Relaxed point defects in CdSb2O6 (P-31m)

Each is one defect in a periodic cell, named by the atoms that it adds and removes. Nearby atoms may have rearranged, and its site needn't be the most stable one. Unless it was free, the lattice is the bulk crystal's, which may come from another functional.

Ge in place of one Sb atom (Cd16GeO96Sb31, charge -1), loosely relaxed in r2SCAN:
144
Lattice="-7.8903 4.5555 9.6559 7.8903 -4.5555 9.6559 -2.6301 13.6664 0" pbc="T T T"
Cd -0.011 0.058 0.039
O -0.95 7.401 1.341
O -0.905 1.711 1.353
O -0.693 4.482 1.355
Ge 0 3.035 2.414
Sb 0 5.978 2.416
Sb -2.609 7.579 2.416
Sb -2.63 10.626 2.411
O 0.906 1.711 3.474
O -1.599 2.912 3.473
O 0.694 4.481 3.476
O -1.668 6.216 3.506
O 0.951 7.403 3.489
O -1.92 9.11 3.494
O -4.301 10.779 3.485
O -1.671 11.998 3.493
O -4.55 13.667 3.503
Cd 0.013 0.057 4.788
Cd -2.587 4.509 4.788
Cd 2.573 4.535 4.789
Cd -5.253 9.114 4.818
Cd 0.004 9.094 4.811
O 4.295 -1.67 6.157
O 1.923 -0.001 6.172
O -0.968 1.666 6.182
O -3.595 2.885 6.174
O 1.667 2.879 6.183
O -0.701 4.553 6.179
O -3.581 6.213 6.156
O 1.667 6.219 6.169
O -0.957 7.442 6.167
O -3.33 9.109 6.155
O 1.923 9.108 6.158
O -6.222 10.781 6.151
O -0.958 10.772 6.167
O -3.585 12.007 6.164
O -5.966 13.666 6.171
Sb 5.262 -3.039 7.235
Sb 2.632 -1.519 7.246
Sb -5.254 6.075 7.226
Sb 0.002 6.071 7.25
Sb -2.63 7.589 7.238
Sb 2.629 7.592 7.242
Sb -2.631 10.629 7.242
Sb -5.254 12.143 7.242
Sb -7.895 16.701 7.25
Sb 2.632 1.51 7.257
Sb -0.001 3.032 7.255
Sb -5.265 15.184 7.256
O 6.226 -1.671 8.305
O 3.348 -0.007 8.328
O 0.962 1.662 8.338
O -1.672 2.89 8.337
O 3.596 2.888 8.326
O -4.557 4.558 8.318
O 0.707 4.554 8.334
O -6.921 6.226 8.3
O -1.667 6.224 8.327
O 3.591 6.223 8.323
O -4.299 7.444 8.312
O 0.963 7.445 8.327
O -7.188 9.114 8.302
O -1.919 9.108 8.317
O 3.337 9.111 8.315
O -4.301 10.765 8.319
O 0.966 10.772 8.317
O -6.929 11.998 8.313
O -1.665 11.993 8.328
O -4.559 13.662 8.332
O -6.937 15.328 8.333
Cd 5.321 -0.016 9.696
Cd -2.649 4.573 9.67
Cd 2.637 4.557 9.664
Cd -5.304 9.068 9.696
Cd 0.015 9.114 9.673
Cd -7.9 13.643 9.673
Cd -2.63 13.656 9.666
O 4.302 -1.666 10.978
O 1.926 -0.006 10.997
O -0.965 1.663 10.995
O 4.3 1.664 10.988
O -3.589 2.891 10.994
O 1.668 2.886 10.991
O 4.567 4.545 10.988
O -5.969 4.557 10.977
O -0.706 4.556 10.99
O -3.633 6.233 10.997
O 1.668 6.234 10.988
O -0.975 7.441 10.989
O 4.3 7.441 10.984
O -6.291 7.469 11.011
O -3.337 9.112 10.991
O 1.953 9.139 10.995
O -6.222 10.77 10.981
O -0.96 10.772 10.99
O -3.597 12 10.999
O -5.973 13.662 10.994
O -8.848 15.333 10.994
Sb 5.342 -2.992 12.068
Sb 2.637 1.513 12.07
Sb 0 3.036 12.07
Sb -5.264 3.058 12.067
Sb -5.342 6.12 12.07
Sb 0 6.081 12.067
Sb -2.652 7.583 12.073
Sb 2.634 7.614 12.069
Sb -2.629 10.629 12.072
Sb -5.279 12.131 12.071
Sb 0.02 12.135 12.068
Sb -5.268 15.179 12.072
O 0.963 1.666 13.149
O -1.67 2.886 13.149
O 3.597 2.889 13.143
O -4.585 4.582 13.143
O 0.706 4.558 13.144
O -1.67 6.216 13.146
O 0.961 7.45 13.146
O -1.923 9.105 13.145
O 1.004 10.787 13.143
O 3.338 -0.003 13.152
O -4.302 7.445 13.163
O -4.295 10.776 13.155
O -1.654 11.992 13.152
O -4.567 13.658 13.152
O -6.933 15.343 13.151
Cd -2.656 4.56 14.469
Cd 0.015 9.128 14.466
Cd -2.629 13.657 14.475
O 1.926 -0.005 15.814
O -0.961 1.664 15.806
O 1.671 2.89 15.801
O -0.711 4.557 15.803
O -3.597 6.221 15.821
O -0.963 7.452 15.807
O -3.347 9.114 15.82
O -0.962 10.776 15.819
O -3.595 11.998 15.817
Sb 0.002 3.039 16.885
Sb -0.003 6.077 16.884
Sb -2.632 7.595 16.89
Sb -2.631 10.629 16.898
O -1.667 6.225 17.966
O -1.924 9.109 17.977
O -1.677 12.006 17.975

Ge in place of one Sb atom (Cd16GeO96Sb31, atomic moments summing to 0.9 μB), loosely relaxed in r2SCAN:
144
Lattice="-7.8903 4.5555 9.6559 7.8903 -4.5555 9.6559 -2.6301 13.6664 0" pbc="T T T"
Cd -0.009 0.021 0.014
O -0.953 7.398 1.335
O -0.887 1.698 1.374
O -0.717 4.47 1.374
Ge 0.005 3.03 2.414
Sb 0.002 6.006 2.416
Sb -2.616 7.581 2.413
Sb -2.63 10.627 2.412
O 0.892 1.699 3.458
O -1.602 2.941 3.454
O 0.717 4.472 3.452
O -1.665 6.199 3.496
O 0.955 7.401 3.494
O -1.917 9.105 3.489
O -4.299 10.782 3.489
O -1.671 12 3.494
O -4.538 13.677 3.495
Cd 0.009 0.018 4.815
Cd -2.621 4.538 4.82
Cd 2.609 4.551 4.816
Cd -5.256 9.112 4.821
Cd 0.005 9.101 4.818
O 4.299 -1.668 6.164
O 1.923 -0.002 6.164
O -0.974 1.674 6.155
O -3.597 2.889 6.168
O 1.663 2.876 6.158
O -0.696 4.557 6.155
O -3.589 6.221 6.161
O 1.667 6.222 6.163
O -0.961 7.441 6.159
O -3.332 9.111 6.158
O 1.924 9.109 6.161
O -6.225 10.777 6.16
O -0.96 10.774 6.164
O -3.59 12.002 6.162
O -5.966 13.666 6.164
Sb 2.63 1.513 7.245
Sb -0.002 3.036 7.24
Sb -5.256 6.076 7.238
Sb 0.002 6.074 7.242
Sb -2.629 7.593 7.239
Sb 2.631 7.591 7.242
Sb -2.631 10.629 7.242
Sb 2.63 10.627 7.241
Sb -5.257 12.146 7.242
Sb -0.001 12.146 7.244
Sb -5.267 15.186 7.248
Sb -7.895 16.704 7.248
O 6.225 -1.676 8.328
O 3.338 -0.003 8.322
O 0.957 1.664 8.321
O -1.67 2.893 8.321
O 3.589 2.889 8.319
O -4.558 4.558 8.325
O 0.707 4.553 8.319
O -6.92 6.233 8.328
O -1.667 6.221 8.319
O 3.591 6.223 8.323
O -4.297 7.445 8.32
O 0.963 7.444 8.322
O -7.198 9.117 8.329
O -1.921 9.109 8.319
O 3.335 9.111 8.321
O -4.299 10.774 8.321
O 0.965 10.777 8.324
O -6.928 11.999 8.32
O -1.666 11.996 8.326
O -4.556 13.668 8.324
O -6.933 15.332 8.328
Cd 5.279 -0.001 9.664
Cd -2.641 4.568 9.665
Cd 2.633 4.558 9.662
Cd -5.271 9.095 9.667
Cd 0.011 9.11 9.666
Cd -7.9 13.653 9.665
Cd -2.629 13.66 9.662
O 4.318 -1.659 10.987
O 1.931 -0.007 10.993
O -0.967 1.665 10.992
O 4.301 1.662 10.988
O -3.594 2.895 10.995
O 1.667 2.886 10.99
O 4.567 4.547 10.988
O -5.983 4.566 10.988
O -0.706 4.558 10.989
O -3.633 6.237 10.991
O 1.666 6.236 10.988
O -0.974 7.441 10.988
O 4.3 7.444 10.987
O -6.286 7.49 11.028
O -3.339 9.113 10.99
O 1.957 9.137 10.989
O -6.225 10.756 10.989
O -0.954 10.773 10.995
O -3.598 11.997 10.995
O -5.976 13.659 10.995
O -8.85 15.337 10.991
Sb 5.32 -3.006 12.066
Sb 2.647 -1.527 12.071
Sb 2.634 1.515 12.07
Sb -0.002 3.037 12.07
Sb -5.265 3.051 12.07
Sb -5.318 6.105 12.072
Sb -0.001 6.08 12.068
Sb -2.647 7.588 12.069
Sb 2.634 7.608 12.068
Sb -2.629 10.629 12.072
Sb -5.272 12.135 12.072
Sb -5.267 15.181 12.071
O 0.963 1.668 13.15
O 3.601 2.885 13.147
O -4.587 4.58 13.149
O 0.703 4.559 13.148
O -1.675 6.219 13.145
O 0.962 7.455 13.145
O -1.928 9.105 13.148
O 1.007 10.791 13.148
O 3.341 -0.002 13.152
O -1.671 2.886 13.151
O -4.317 7.452 13.152
O -4.298 10.774 13.153
O -1.655 11.992 13.151
O -4.568 13.659 13.152
O -6.932 15.342 13.152
Cd -2.646 4.557 14.475
Cd 0.006 9.125 14.474
Cd -2.631 13.661 14.478
O 1.922 0.002 15.821
O -0.959 1.665 15.821
O 1.667 2.894 15.82
O -0.711 4.555 15.819
O -3.597 6.223 15.815
O -0.965 7.449 15.812
O -3.341 9.114 15.818
O -0.963 10.78 15.819
O -3.594 11.999 15.817
Sb -0.001 3.039 16.9
Sb -0.004 6.079 16.892
Sb -2.634 7.595 16.892
Sb -2.631 10.629 16.898
O -1.671 6.225 17.972
O -1.927 9.109 17.977
O -1.674 12.003 17.978

One Sb vacancy (Cd8O48Sb15, charge -5), loosely relaxed in r2SCAN:
71
Lattice="0 0 9.6559 5.2602 9.1109 0 -5.2602 9.1109 0" pbc="T T T"
Cd -0.008 0.055 0.129
Cd -2.578 4.536 0.129
Cd 2.587 4.519 0.13
Cd 0.001 9.11 0.164
O -0.735 4.663 1.154
O 4.218 10.696 1.154
O -3.479 11.966 1.154
O 1.692 6.236 1.321
O -3.608 6.259 1.325
O 4.274 7.415 1.327
O -3.334 9.083 1.321
O 1.643 12.013 1.316
O -0.667 13.662 1.327
O -0.927 7.438 1.364
O 1.91 9.145 1.367
O -0.98 10.749 1.368
Sb -0.002 5.834 2.413
Sb -2.574 7.623 2.413
Sb 2.575 7.625 2.415
Sb -2.831 10.748 2.414
Sb 2.837 10.749 2.412
Sb 0.003 12.085 2.414
Sb 0 15.186 2.415
O -1.694 6.237 3.509
O 3.606 6.257 3.502
O -4.275 7.417 3.501
O 0.925 7.439 3.46
O -1.906 9.143 3.459
O 3.334 9.083 3.509
O 0.986 10.751 3.462
O -1.639 12.015 3.508
O 0.67 13.663 3.501
O 0.728 4.667 3.678
O -4.202 10.703 3.684
O 3.484 11.973 3.668
Cd 0.009 0.06 4.694
Cd -2.585 4.519 4.7
Cd 2.575 4.533 4.696
Cd 0.003 9.111 4.662
O -0.739 4.564 6.204
O 1.674 6.239 6.174
O -0.952 7.457 6.163
O -3.321 9.098 6.172
O 1.909 9.113 6.161
O 4.309 10.747 6.2
O -0.955 10.763 6.162
O -3.567 12.028 6.204
O 1.651 11.995 6.172
O -0.717 13.669 6.168
O 1.674 15.321 6.168
O -0.954 16.565 6.168
Sb 0 3.037 7.243
Sb 0 6.077 7.244
Sb -2.625 7.596 7.242
Sb 2.626 7.596 7.241
Sb -2.626 10.628 7.241
Sb 2.629 10.627 7.241
Sb 0.001 12.142 7.242
Sb 0.001 15.186 7.241
O 0.738 4.563 8.285
O -1.673 6.241 8.313
O 0.954 7.458 8.321
O -1.908 9.113 8.322
O 3.324 9.097 8.311
O -4.307 10.744 8.281
O 0.957 10.763 8.32
O -1.648 11.995 8.312
O 3.569 12.023 8.283
O 0.719 13.669 8.316
O -1.672 15.321 8.316
O 0.954 16.566 8.316

One Sb vacancy (Cd8O48Sb15, charge -4, atomic moments summing to 0.8 μB), loosely relaxed in r2SCAN:
71
Lattice="0 0 9.6559 5.2602 9.1109 0 -5.2602 9.1109 0" pbc="T T T"
Cd -0.003 0.045 0.104
Cd -2.586 4.535 0.107
Cd 2.592 4.529 0.107
Cd 0.001 9.111 0.134
O -0.732 4.657 1.173
O 4.223 10.698 1.172
O -3.491 11.969 1.168
O 1.689 6.234 1.322
O -3.602 6.253 1.328
O 4.279 7.42 1.329
O -3.336 9.089 1.323
O 1.648 12.009 1.32
O -0.673 13.661 1.327
O -0.93 7.436 1.362
O 1.915 9.145 1.365
O -0.985 10.753 1.361
Sb 0 5.873 2.413
Sb -2.584 7.621 2.414
Sb 2.585 7.618 2.414
Sb -2.801 10.731 2.412
Sb 2.806 10.73 2.415
Sb 0.002 12.095 2.414
Sb 0.001 15.185 2.414
O -1.688 6.237 3.507
O 3.603 6.25 3.5
O -4.278 7.423 3.5
O 0.927 7.435 3.463
O -1.915 9.147 3.466
O 3.335 9.085 3.508
O 0.987 10.754 3.467
O -1.645 12.012 3.504
O 0.677 13.661 3.5
O 0.73 4.658 3.658
O -4.211 10.709 3.666
O 3.495 11.971 3.655
Cd 0.003 0.049 4.72
Cd -2.587 4.527 4.72
Cd 2.587 4.533 4.721
Cd 0.001 9.112 4.694
O -0.733 4.562 6.195
O -3.587 6.211 6.166
O 1.673 6.236 6.17
O -0.953 7.455 6.163
O -3.324 9.101 6.168
O 1.912 9.112 6.163
O -0.956 10.766 6.163
O 4.307 10.751 6.194
O -3.571 12.023 6.196
O 1.654 11.997 6.169
O -0.717 13.668 6.166
O -0.954 16.565 6.166
Sb 0.001 3.037 7.243
Sb 0.001 6.075 7.243
Sb -2.627 7.595 7.241
Sb 2.629 7.593 7.241
Sb -2.628 10.629 7.242
Sb 2.629 10.629 7.241
Sb 0.002 12.146 7.242
Sb 0 15.185 7.241
O 0.733 4.562 8.292
O -1.671 6.238 8.314
O 0.956 7.456 8.321
O -1.911 9.112 8.321
O 3.325 9.1 8.313
O -4.306 10.749 8.288
O 0.957 10.765 8.321
O -1.652 11.995 8.314
O 3.573 12.02 8.29
O 0.718 13.669 8.317
O -1.671 15.322 8.318
O 0.955 16.565 8.316

One interstitial O atom (Cd8O49Sb16, charge -2), loosely relaxed in r2SCAN:
73
Lattice="0 0 9.6559 5.2602 9.1109 0 -5.2602 9.1109 0" pbc="T T T"
O -0.96 1.688 1.332
O -0.711 4.556 1.335
O -3.589 6.218 1.334
O 1.667 6.226 1.3
O 4.287 7.446 1.297
O -0.955 7.458 1.308
O -3.332 9.113 1.3
O 1.909 9.157 1.332
O -0.916 10.788 1.336
O -3.583 11.994 1.301
O -0.688 13.676 1.335
O 1.746 12.136 1.521
Sb 0.022 3.049 2.407
Sb -0.003 6.094 2.392
Sb -2.612 7.601 2.392
Sb 2.612 7.605 2.376
Sb -2.61 10.619 2.379
Sb 2.646 10.647 2.439
Sb 0.008 12.169 2.444
Sb -0.001 15.21 2.407
O 3.391 9.105 3.421
O -1.7 12.042 3.428
O -1.608 2.861 3.542
O 0.735 4.575 3.47
O -1.671 6.218 3.481
O 3.577 6.24 3.465
O -4.297 7.48 3.468
O 0.957 7.471 3.469
O -1.901 9.118 3.471
O -4.276 10.775 3.466
O 0.967 10.782 3.526
O 0.652 13.705 3.543
Cd 2.623 13.65 4.83
Cd 5.167 9.132 4.88
Cd -2.572 13.606 4.877
Cd 0.061 9.204 5.005
O 2.369 8.991 5.909
O -1.278 11.079 5.918
O 1.542 2.915 6.144
O 1.664 6.172 6.128
O -0.978 7.425 6.138
O -3.39 9.085 6.131
O -0.878 16.449 6.137
O -0.745 4.573 6.165
O -3.56 6.193 6.162
O 4.236 10.773 6.201
O 1.703 12.061 6.19
O -0.683 13.6 6.199
O 0.497 9.946 7.093
Sb -0.076 3.03 7.246
Sb -0.003 6.07 7.231
Sb 2.682 7.549 7.162
Sb -2.641 7.587 7.229
Sb -2.695 10.651 7.166
Sb 0.028 15.11 7.241
Sb 2.49 10.571 7.273
Sb 0.021 11.991 7.275
O 0.942 1.657 8.301
O -1.642 2.85 8.348
O 0.699 4.552 8.312
O -1.667 6.229 8.325
O 1.003 7.421 8.268
O -1.968 9.132 8.267
O 3.268 9.064 8.345
O -1.674 11.913 8.346
O 0.655 13.67 8.349
O -1.672 15.308 8.296
O 0.956 16.544 8.309
O 1.257 11.297 8.785
Cd 0.112 9.309 9.404
Cd 5.237 9.119 9.608
Cd -2.608 13.649 9.608
Cd 2.565 13.564 9.574

One interstitial Cd atom (Cd9O48Sb16, charge +2), relaxed in r2SCAN:
73
Lattice="0 0 9.6559 5.2602 9.1109 0 -5.2602 9.1109 0" pbc="T T T"
O -1.022 10.73 1.168
O 1.743 11.972 1.168
O -0.716 13.747 1.169
O -0.942 1.654 1.337
O 1.646 2.897 1.323
O -0.684 4.556 1.34
O -3.574 6.24 1.325
O 1.66 6.241 1.341
O -0.973 7.428 1.339
O 4.3 7.469 1.337
O -3.354 9.102 1.334
O 1.931 9.089 1.326
Sb 0.002 12.149 2.005
Sb -0.007 3.028 2.42
Sb 0.001 6.076 2.41
Sb -2.633 7.608 2.42
Sb 2.644 7.592 2.422
Sb -2.648 10.63 2.361
Sb 2.641 10.615 2.363
Sb 0.01 15.204 2.363
O 0.874 10.788 3.3
O -1.618 12.077 3.298
O 0.747 13.588 3.299
O 0.66 4.552 3.509
O -1.648 6.266 3.509
O 0.988 7.408 3.51
O 3.308 9.123 3.51
O -1.891 9.154 3.466
O -4.273 10.798 3.509
O 3.542 12.009 3.467
O -1.647 15.286 3.467
O 0.968 16.528 3.509
Cd 0.001 0.001 4.827
Cd -2.474 4.645 4.825
Cd 2.475 4.643 4.825
Cd -0.001 8.936 4.829
Cd -0.003 12.154 4.827
O -0.657 4.55 6.144
O 1.651 6.262 6.144
O -0.988 7.404 6.142
O -3.307 9.119 6.144
O 4.276 10.795 6.144
O -0.965 16.523 6.147
O 1.893 9.15 6.186
O -3.539 12.005 6.186
O 1.65 15.281 6.187
O -0.872 10.782 6.353
O 1.617 12.071 6.355
O -0.745 13.585 6.359
Sb 0.011 3.024 7.233
Sb 0.002 6.073 7.243
Sb -2.642 7.588 7.233
Sb 2.636 7.604 7.234
Sb -2.64 10.611 7.291
Sb 2.65 10.625 7.291
Sb -0.006 15.2 7.293
Sb 0.002 12.144 7.65
O 0.944 1.652 8.317
O -1.644 2.894 8.327
O 0.687 4.552 8.312
O -1.657 6.239 8.313
O 3.576 6.239 8.331
O 0.974 7.426 8.313
O -4.297 7.465 8.32
O -1.929 9.085 8.328
O 3.359 9.099 8.318
O 1.026 10.725 8.486
O -1.741 11.968 8.485
O 0.719 13.742 8.487
Cd -2.512 4.623 9.655
Cd 2.514 4.623 9.655
Cd 0.001 8.975 9.655
Cd -5.259 9.11 9.655

One interstitial Sb atom (Cd8O48Sb17, charge +5), loosely relaxed in r2SCAN:
73
Lattice="0 0 9.6559 5.2602 9.1109 0 -5.2602 9.1109 0" pbc="T T T"
Cd 2.487 4.64 -0.001
O -1.031 10.727 1.235
O 1.749 11.967 1.235
O -0.715 13.755 1.238
O -0.914 1.666 1.342
O -0.655 4.535 1.302
O 1.665 6.279 1.304
O -1.006 7.414 1.301
O 4.278 7.486 1.344
O -3.359 9.074 1.342
O 1.851 9.165 1.415
O -3.507 12.04 1.416
O 1.66 15.243 1.415
Sb 0.001 12.148 1.972
Sb 0.022 3.043 2.421
Sb 0.001 6.076 2.353
Sb -2.637 7.574 2.421
Sb 2.618 7.612 2.424
Sb -2.671 10.57 2.41
Sb 2.705 10.624 2.409
Sb -0.03 15.254 2.411
O 0.627 4.573 3.496
O -1.614 6.286 3.496
O 0.988 7.371 3.496
O -1.879 9.128 3.479
O 3.301 9.124 3.54
O -4.269 10.807 3.539
O 0.834 10.894 3.503
O 3.557 12.033 3.477
O -1.503 12.056 3.504
O 0.671 13.499 3.506
O -1.675 15.289 3.481
O 0.974 16.52 3.54
Cd 0.001 0.001 4.827
Cd -2.345 4.721 4.825
Cd 2.347 4.716 4.826
Cd -0.002 8.784 4.829
Sb 0.002 12.148 4.827
O -3.298 9.119 6.115
O 4.272 10.802 6.114
O -0.832 10.891 6.148
O -0.97 16.517 6.114
O -0.625 4.569 6.157
O 1.617 6.281 6.157
O -0.988 7.365 6.157
O 1.88 9.125 6.173
O -3.556 12.027 6.174
O 1.505 12.053 6.151
O -0.67 13.496 6.151
O 1.678 15.284 6.176
Sb -0.021 3.038 7.231
Sb -2.615 7.608 7.233
Sb 2.639 7.571 7.231
Sb -2.703 10.62 7.245
Sb 2.673 10.567 7.243
Sb 0.031 15.25 7.244
Sb 0.001 6.072 7.3
Sb 0.001 12.146 7.682
O -1.848 9.162 8.239
O 3.509 12.037 8.237
O -1.659 15.24 8.238
O 0.916 1.663 8.311
O 1.008 7.411 8.35
O -4.275 7.482 8.312
O 3.362 9.07 8.31
O 0.658 4.53 8.35
O -1.661 6.274 8.351
O 1.033 10.723 8.419
O -1.748 11.964 8.418
O 0.715 13.751 8.42
Cd -2.485 4.639 9.655
Cd 0.003 8.944 9.655
Cd 5.26 9.11 9.654

One interstitial Sb atom (Cd8O48Sb17, charge +3), loosely relaxed in r2SCAN:
73
Lattice="0 0 9.6559 5.2602 9.1109 0 -5.2602 9.1109 0" pbc="T T T"
Cd -2.622 4.571 0.055
Cd 2.643 4.577 0.056
Cd -5.244 9.134 0.056
O -0.925 1.689 1.373
O 1.667 2.926 1.373
O -0.701 4.555 1.37
O -3.589 6.222 1.372
O 1.682 6.246 1.382
O -0.965 7.435 1.358
O -3.316 9.131 1.383
O 1.98 9.132 1.364
O -0.967 10.83 1.363
O 1.679 12.012 1.383
O -0.7 13.708 1.372
O -0.924 16.572 1.375
Cd 0.017 9.131 2.407
Sb 0.012 3.057 2.468
Sb 0.016 6.024 2.45
Sb -2.676 7.578 2.453
Sb 2.706 7.577 2.455
Sb -2.678 10.684 2.456
Sb 2.707 10.685 2.457
Sb 0.015 12.24 2.456
Sb 0.017 15.203 2.468
O 0.999 7.426 3.533
O -1.952 9.131 3.534
O 0.998 10.834 3.533
O 0.956 1.689 3.555
O -1.643 2.926 3.556
O 0.726 4.557 3.553
O -1.632 6.276 3.55
O -4.301 7.46 3.555
O 3.316 9.131 3.554
O -1.636 11.99 3.551
O 0.729 13.704 3.556
O -1.64 15.337 3.555
Cd 0.012 0.02 4.883
Cd -2.615 4.58 4.883
Cd 2.641 4.579 4.881
Sb 0.009 9.127 5.295
O -0.972 1.686 6.208
O -0.689 4.601 6.213
O -3.568 6.259 6.212
O 1.651 6.29 6.211
O 4.287 7.471 6.209
O -3.277 9.13 6.205
O -3.568 12.009 6.204
O 1.66 11.988 6.209
O -0.69 13.67 6.208
O -0.892 7.573 6.325
O 1.816 9.134 6.31
O -0.893 10.696 6.306
Sb 0.011 3.06 7.271
Sb 0.032 6.053 7.344
Sb -2.673 7.611 7.34
Sb 2.668 7.576 7.338
Sb -2.672 10.656 7.329
Sb 2.668 10.694 7.336
Sb 0.034 12.214 7.332
Sb 0.009 15.208 7.273
O 0.935 1.686 8.372
O -1.639 2.942 8.379
O 0.738 4.545 8.378
O -1.647 6.267 8.372
O 1.01 7.407 8.422
O -1.993 9.136 8.419
O 3.322 9.135 8.365
O 1.005 10.856 8.411
O -1.644 11.998 8.36
O 0.731 13.719 8.378
O -1.643 15.321 8.376
O 0.932 16.579 8.379
Cd 0.001 9.132 9.301

One interstitial Sb atom (Cd8O48Sb17, charge +4, atomic moments summing to 0.9 μB), loosely relaxed in r2SCAN:
73
Lattice="0 0 9.6559 5.2602 9.1109 0 -5.2602 9.1109 0" pbc="T T T"
Cd 0.001 8.941 -0.001
O -1.025 10.712 1.203
O 1.756 11.977 1.202
O -0.729 13.754 1.202
O -0.92 1.662 1.34
O -0.659 4.539 1.312
O 1.661 6.271 1.312
O -1 7.413 1.312
O 4.283 7.482 1.339
O -3.36 9.078 1.341
O 1.874 9.142 1.386
O -3.538 12.029 1.386
O 1.668 15.274 1.385
Sb 0 12.148 1.947
Sb 0.018 3.037 2.422
Sb 0.001 6.075 2.367
Sb -2.638 7.578 2.423
Sb 2.624 7.608 2.423
Sb -2.662 10.584 2.395
Sb 2.687 10.623 2.394
Sb -0.021 15.236 2.394
O 0.861 10.876 3.427
O -1.533 12.04 3.427
O 0.674 13.529 3.424
O 0.638 4.567 3.5
O -1.622 6.277 3.501
O 0.988 7.379 3.5
O -1.879 9.128 3.474
O 3.306 9.124 3.529
O -4.271 10.799 3.53
O 3.556 12.029 3.472
O -1.673 15.287 3.472
O 0.968 16.521 3.53
Cd 0.001 0.001 4.827
Cd -2.375 4.702 4.826
Cd 2.377 4.701 4.827
Cd 0.001 8.818 4.828
Sb 0 12.148 4.827
O -3.302 9.124 6.124
O 4.272 10.798 6.124
O -0.967 16.522 6.124
O -0.635 4.567 6.154
O 1.625 6.275 6.154
O -0.986 7.377 6.153
O 1.882 9.128 6.18
O -0.858 10.874 6.23
O -3.553 12.027 6.182
O 1.533 12.04 6.226
O -0.672 13.53 6.228
O 1.676 15.286 6.181
Sb -0.016 3.035 7.231
Sb -2.621 7.608 7.231
Sb 2.64 7.578 7.231
Sb 0.001 6.074 7.287
Sb -2.684 10.622 7.261
Sb 2.664 10.584 7.26
Sb 0.024 15.237 7.258
Sb 0.001 12.148 7.707
O 0.923 1.661 8.314
O 0.661 4.537 8.341
O -1.659 6.271 8.342
O 1.001 7.413 8.342
O -4.281 7.482 8.312
O -1.873 9.141 8.27
O 3.361 9.078 8.314
O 3.54 12.029 8.267
O -1.665 15.273 8.267
O 1.027 10.713 8.452
O -1.755 11.977 8.452
O 0.732 13.755 8.451
Cd 0 0 9.655
Cd -2.482 4.64 9.655
Cd 2.484 4.641 9.655

O in place of one Cd atom (Cd7O49Sb16, charge +2, atomic moments summing to 1.7 μB), loosely relaxed in r2SCAN:
72
Lattice="0 0 9.6559 5.2602 9.1109 0 -5.2602 9.1109 0" pbc="T T T"
Cd 2.614 13.685 0.02
O 4.491 9.667 0.054
O 4.133 10.696 1.021
O -0.699 4.5 1.305
O -0.977 7.386 1.314
O 1.847 9.017 1.339
O -3.313 9.057 1.279
O -0.958 10.732 1.317
O 1.624 11.93 1.338
O -3.586 11.954 1.291
O -0.732 13.626 1.324
O 1.647 15.272 1.335
O 1.642 6.149 1.357
O 4.226 7.364 1.35
Sb 0.065 3.038 2.379
Sb -0.02 6.041 2.414
Sb -2.647 7.545 2.374
Sb 2.606 7.507 2.437
Sb 2.49 10.523 2.413
Sb -2.626 10.562 2.363
Sb -0.042 12.123 2.409
Sb -0.04 15.157 2.393
O 3.628 11.85 3.301
O -4.35 10.682 3.382
O 0.673 4.514 3.505
O -1.697 6.177 3.475
O 0.929 7.411 3.509
O -1.967 9.057 3.49
O 3.299 9.076 3.478
O 0.901 10.747 3.537
O -1.711 11.94 3.47
O 0.678 13.638 3.482
O 0.933 16.557 3.454
O -1.671 15.293 3.555
Cd -0.087 9.095 4.805
Cd 5.256 9.112 4.824
Cd -2.605 13.621 4.795
Cd 2.605 13.701 4.798
O -0.71 4.573 6.125
O 1.626 6.22 6.073
O -3.574 6.259 6.128
O -3.563 12.005 6.085
O 1.65 12.043 6.098
O -0.945 1.687 6.2
O -0.964 7.49 6.168
O -3.35 9.133 6.179
O -0.951 10.779 6.169
O -0.698 13.712 6.173
O -0.926 16.604 6.222
O 2.123 9.142 6.427
Sb 0.07 3.095 7.211
Sb -0.03 6.088 7.216
Sb 2.63 7.435 7.18
Sb 2.651 10.828 7.241
Sb -0.015 12.176 7.229
Sb -2.64 7.625 7.265
Sb -2.636 10.658 7.251
Sb 0.059 15.197 7.271
O 1.005 1.787 8.313
O -1.628 3.022 8.304
O 0.75 4.62 8.276
O -1.655 6.253 8.32
O 1.014 7.439 8.301
O -1.898 9.14 8.325
O 1.01 10.836 8.317
O -1.651 12.021 8.318
O 0.736 13.659 8.317
O -1.645 15.333 8.338
O -4.262 7.42 8.354
O 3.518 9.427 8.866
Cd -0.017 9.088 9.629
Cd -2.636 13.653 9.651
